Relaxed structures from a DFT study of Mn at the Σ5 (210)[001] symmetric tilt grain boundary in fcc Rh

They can include metastable forms and reference structures, such as a clean host or a free molecule. Learned potentials proposed many of the starting structures, and made any amorphous part.

A bicrystal and its third vector (MnRh149, net moment 2.5 μB), relaxed in r2SCAN:
150
Lattice="9.5015 -4.2492 -0.0019 0 8.4984 0.0038 0 0.0118 26.2569" pbc="T T T"
Rh 6.652 -1.639 1.142
Rh 0.95 2.609 1.146
Rh 4.75 2.61 1.146
Rh 8.552 2.609 1.146
Rh 2.849 6.858 1.146
Rh 8.551 -3.37 1.783
Rh 2.85 0.879 1.787
Rh 6.652 0.88 1.785
Rh 0.95 5.129 1.788
Rh 4.75 5.129 1.785
Rh 4.75 -0.823 2.691
Rh 8.552 -0.822 2.694
Rh 2.85 3.427 2.696
Rh 6.651 3.427 2.695
Rh 0.95 7.676 2.7
Rh 6.65 -2.542 3.574
Rh 0.95 1.706 3.579
Rh 4.751 1.707 3.578
Rh 8.55 1.707 3.578
Rh 2.851 5.957 3.578
Rh 2.851 0.024 4.377
Rh 6.65 0.025 4.375
Rh 0.949 4.272 4.376
Rh 4.75 4.274 4.375
Rh 8.55 4.274 4.377
Rh 4.751 -1.681 5.243
Rh 8.551 -1.68 5.246
Rh 2.85 2.569 5.248
Rh 6.65 2.568 5.247
Rh 0.949 6.817 5.25
Rh 0.95 0.876 6.13
Rh 4.75 0.874 6.126
Rh 8.55 0.874 6.127
Rh 2.852 5.123 6.128
Rh 6.651 5.124 6.126
Rh 2.851 -0.812 6.905
Rh 6.651 -0.811 6.904
Rh 0.95 3.439 6.912
Rh 4.75 3.438 6.908
Rh 8.55 3.438 6.909
Rh 8.554 -2.509 7.793
Rh 2.849 1.74 7.797
Rh 6.651 1.739 7.797
Rh 0.95 5.993 7.789
Rh 4.751 5.988 7.797
Rh 0.95 0.035 8.668
Rh 4.748 0.036 8.658
Rh 8.553 0.037 8.665
Rh 2.849 4.287 8.665
Rh 6.653 4.285 8.658
Rh 6.645 -1.651 9.448
Rh 0.95 2.611 9.471
Rh 4.756 2.598 9.451
Rh 8.552 2.602 9.459
Rh 2.849 6.851 9.459
Rh 8.55 -3.373 10.348
Rh 6.649 0.872 10.344
Rh 4.752 5.121 10.344
Rh 2.85 0.876 10.352
Rh 0.95 5.14 10.373
Rh 4.763 -0.818 11.242
Rh 8.549 -0.833 11.234
Rh 2.853 3.417 11.235
Rh 6.639 3.431 11.245
Rh 0.95 7.652 11.257
Rh 6.647 -2.544 11.898
Rh 0.949 1.694 11.903
Rh 4.754 1.705 11.902
Rh 8.529 1.714 11.906
Rh 2.872 5.962 11.906
Rh 2.861 0.013 13.087
Rh 6.658 0.005 13.087
Mn 0.951 4.247 13.087
Rh 4.745 4.254 13.091
Rh 8.542 4.264 13.091
Rh 6.647 -2.578 14.272
Rh 0.951 1.663 14.273
Rh 4.753 1.671 14.275
Rh 8.53 1.68 14.272
Rh 2.871 5.93 14.271
Rh 8.55 -0.858 14.936
Rh 4.764 -0.845 14.926
Rh 2.853 3.391 14.938
Rh 6.639 3.404 14.929
Rh 0.951 7.626 14.918
Rh 8.552 -3.401 15.818
Rh 2.85 0.849 15.822
Rh 6.649 0.843 15.829
Rh 0.95 5.112 15.808
Rh 4.752 5.092 15.83
Rh 6.645 -1.682 16.718
Rh 0.95 2.58 16.702
Rh 4.756 2.567 16.722
Rh 8.552 2.571 16.714
Rh 2.849 6.82 16.714
Rh 0.95 0.004 17.503
Rh 4.749 0.004 17.513
Rh 8.553 0.006 17.507
Rh 2.849 4.256 17.509
Rh 6.654 4.254 17.517
Rh 8.553 -2.54 18.374
Rh 2.848 1.71 18.378
Rh 6.651 1.709 18.378
Rh 0.95 5.963 18.391
Rh 4.751 5.958 18.378
Rh 2.851 -0.844 19.261
Rh 6.652 -0.844 19.261
Rh 0.95 3.407 19.261
Rh 4.75 3.405 19.265
Rh 8.55 3.406 19.264
Rh 0.951 0.843 20.042
Rh 4.751 0.842 20.046
Rh 8.55 0.842 20.045
Rh 2.852 5.091 20.045
Rh 6.652 5.091 20.046
Rh 4.752 -1.711 20.925
Rh 8.552 -1.71 20.926
Rh 2.851 2.539 20.928
Rh 6.651 2.538 20.929
Rh 0.95 6.787 20.925
Rh 2.851 -0.007 21.795
Rh 6.651 -0.007 21.796
Rh 0.95 4.241 21.801
Rh 4.751 4.242 21.8
Rh 8.551 4.243 21.799
Rh 6.651 -2.573 22.59
Rh 0.951 1.675 22.593
Rh 4.752 1.676 22.594
Rh 8.551 1.676 22.593
Rh 2.852 5.925 22.594
Rh 4.751 -0.849 23.477
Rh 8.552 -0.849 23.478
Rh 2.851 3.401 23.48
Rh 6.652 3.4 23.48
Rh 0.951 7.649 23.475
Rh 8.551 -3.394 24.383
Rh 2.85 0.855 24.387
Rh 6.652 0.856 24.389
Rh 0.95 5.105 24.39
Rh 4.75 5.105 24.389
Rh 6.652 -1.677 25.03
Rh 0.95 2.571 25.034
Rh 4.75 2.573 25.034
Rh 8.552 2.572 25.034
Rh 2.849 6.821 25.034
Rh 0.95 0.039 26.221
Rh 4.75 0.037 26.221
Rh 8.552 0.038 26.221
Rh 2.849 4.287 26.221
Rh 6.652 4.286 26.221

A bicrystal and its third vector (MnRh59, net moment 3 μB), relaxed in r2SCAN:
60
Lattice="5.7009 -4.2492 -0.0028 1.9003 4.2492 0.003 0.0007 0.0181 26.2758" pbc="T T T"
Rh 2.851 -1.651 1.142
Rh 6.65 -1.652 1.143
Rh 4.75 -3.381 1.782
Rh 2.851 0.87 1.784
Rh 4.751 -0.834 2.696
Rh 2.851 3.417 2.697
Rh 0.951 1.697 3.578
Rh 4.75 1.696 3.577
Rh 2.851 0.015 4.373
Rh 6.651 0.014 4.375
Rh 4.751 -1.691 5.246
Rh 2.851 2.559 5.25
Rh 0.953 0.868 6.127
Rh 4.749 0.866 6.126
Rh 2.85 -0.819 6.904
Rh 6.654 -0.818 6.906
Rh 4.751 -2.514 7.785
Rh 2.854 1.732 7.804
Rh 0.947 0.033 8.66
Rh 4.756 0.026 8.662
Rh 2.856 -1.661 9.446
Rh 6.649 -1.648 9.463
Rh 4.755 -3.371 10.37
Rh 2.851 0.865 10.351
Rh 4.746 -0.84 11.239
Rh 2.853 3.412 11.221
Rh 0.97 1.701 11.912
Rh 4.737 1.704 11.911
Rh 2.855 0.022 13.096
Mn 6.643 0.009 13.095
Rh 0.972 1.7 14.283
Rh 4.739 1.701 14.284
Rh 4.748 -0.841 14.95
Rh 2.854 3.41 14.974
Rh 4.757 -3.372 15.82
Rh 2.852 0.863 15.844
Rh 2.858 -1.663 16.742
Rh 6.651 -1.65 16.726
Rh 0.948 0.031 17.532
Rh 4.757 0.023 17.53
Rh 4.752 -2.516 18.405
Rh 2.855 1.73 18.391
Rh 2.852 -0.821 19.285
Rh 6.656 -0.82 19.283
Rh 0.954 0.865 20.066
Rh 4.751 0.863 20.067
Rh 4.753 -1.692 20.944
Rh 2.853 2.558 20.946
Rh 2.853 0.013 21.819
Rh 6.653 0.011 21.818
Rh 0.953 1.694 22.614
Rh 4.752 1.693 22.616
Rh 4.752 -0.833 23.494
Rh 2.852 3.417 23.499
Rh 4.752 -3.379 24.406
Rh 2.853 0.872 24.41
Rh 6.651 -1.661 25.05
Rh 2.853 -1.659 25.05
Rh 0.95 0.045 26.239
Rh 4.754 0.051 26.239

A bicrystal and its third vector (Rh60), relaxed in r2SCAN:
60
Lattice="5.7009 -4.2492 0 1.9003 4.2492 0 0 0 26.2412" pbc="T T T"
Rh 2.849 -1.709 1.142
Rh 6.65 -1.709 1.142
Rh 4.75 -3.423 1.788
Rh 2.85 0.826 1.788
Rh 4.75 -0.877 2.695
Rh 2.85 3.372 2.695
Rh 0.95 1.646 3.582
Rh 4.75 1.646 3.582
Rh 2.85 -0.034 4.376
Rh 6.651 -0.034 4.376
Rh 4.75 -1.737 5.246
Rh 2.85 2.512 5.246
Rh 0.95 0.815 6.132
Rh 4.75 0.815 6.132
Rh 2.851 -0.871 6.911
Rh 6.651 -0.871 6.911
Rh 4.751 -2.565 7.794
Rh 2.851 1.684 7.794
Rh 0.95 -0.02 8.665
Rh 4.751 -0.02 8.665
Rh 2.851 -1.701 9.46
Rh 6.652 -1.701 9.46
Rh 4.752 -3.422 10.345
Rh 2.851 0.827 10.345
Rh 4.751 -0.873 11.256
Rh 2.851 3.376 11.256
Rh 0.951 1.648 11.894
Rh 4.752 1.648 11.894
Rh 2.851 -0.008 13.075
Rh 6.652 -0.008 13.075
Rh 0.951 1.709 14.262
Rh 4.752 1.709 14.262
Rh 4.752 -0.826 14.908
Rh 2.851 3.423 14.908
Rh 4.752 -3.372 15.815
Rh 2.851 0.877 15.815
Rh 2.851 -1.646 16.703
Rh 6.652 -1.646 16.703
Rh 0.95 0.034 17.497
Rh 4.751 0.034 17.497
Rh 4.751 -2.512 18.367
Rh 2.851 1.737 18.367
Rh 2.851 -0.815 19.253
Rh 6.652 -0.815 19.253
Rh 0.95 0.871 20.032
Rh 4.75 0.871 20.032
Rh 4.75 -1.684 20.914
Rh 2.85 2.565 20.914
Rh 2.85 0.02 21.786
Rh 6.651 0.02 21.786
Rh 0.95 1.701 22.581
Rh 4.75 1.701 22.581
Rh 4.75 -0.827 23.466
Rh 2.85 3.422 23.466
Rh 4.75 -3.376 24.377
Rh 2.85 0.873 24.377
Rh 2.85 -1.648 25.014
Rh 6.65 -1.648 25.014
Rh 0.95 0.008 26.196
Rh 4.75 0.008 26.196

A bicrystal and its third vector (MnRh29, net moment 3.5 μB), relaxed in r2SCAN:
30
Lattice="3.8006 0 0 -1.9003 4.2492 -0.0002 -0.0003 -0.0015 26.3272" pbc="T T T"
Rh 0.948 2.577 1.145
Rh 2.849 0.852 1.786
Rh -0.952 3.397 2.7
Rh 0.948 1.678 3.577
Rh 0.948 4.245 4.375
Rh -0.952 2.54 5.252
Rh 0.948 0.851 6.124
Rh 0.948 3.416 6.91
Rh 2.849 1.716 7.798
Rh 0.949 0.014 8.659
Rh 0.949 2.577 9.459
Rh 2.849 0.854 10.385
Rh -0.952 3.38 11.207
Rh 0.949 1.688 11.935
Mn 0.949 4.226 13.124
Rh 0.949 1.688 14.312
Rh -0.952 3.381 15.04
Rh 2.849 0.855 15.862
Rh 0.949 2.579 16.789
Rh 0.949 0.015 17.588
Rh 2.849 1.718 18.449
Rh 0.949 3.417 19.337
Rh 0.949 0.852 20.123
Rh -0.952 2.541 20.995
Rh 0.949 4.246 21.871
Rh 0.949 1.679 22.67
Rh -0.952 3.399 23.547
Rh 2.849 0.853 24.462
Rh 0.949 2.579 25.102
Rh 0.948 0.009 26.287
